Relaxed surfaces of LiOCs (P4/nmm)

Miller indices refer to the conventional cell with roughly a = 3.6 Å, c = 8.0 Å. A slab's termination, or an adsorbate's site, needn't be the most stable one. Unless it was free, the lattice is the bulk crystal's, which may come from another functional.

A (001) slab (4 Cs, 4 Li and 4 O atoms), relaxed in r2SCAN+rVV10:
12
Lattice="3.5905 0 0 0 3.5905 0 0 0 29.587" pbc="T T F"
Cs 0 1.795 8.24
O 1.795 0 9.732
Li 0 0 10.705
Li 1.795 1.795 10.705
O 0 1.795 11.681
Cs 1.795 0 13.159
Cs 0 1.795 16.428
O 1.795 0 17.906
Li 0 0 18.882
Li 1.795 1.795 18.882
O 0 1.795 19.855
Cs 1.795 0 21.347

A (001) slab (6 Cs, 6 Li and 6 O atoms), relaxed in r2SCAN+rVV10 with the first 6 atoms held:
18
Lattice="3.5905 0 0 0 3.5905 0 0 0 37.8432" pbc="T T F"
Cs 0 1.795 16.446
O 1.795 0 17.931
Li 0 0 18.922
Li 1.795 1.795 18.922
O 0 1.795 19.912
Cs 1.795 0 21.397
Cs 0 1.795 8.24
O 1.795 0 9.732
Li 0 0 10.705
Li 1.795 1.795 10.705
O 0 1.795 11.681
Cs 1.795 0 13.159
Cs 0 1.795 24.684
O 1.795 0 26.162
Li 0 0 27.138
Li 1.795 1.795 27.138
O 0 1.795 28.111
Cs 1.795 0 29.603
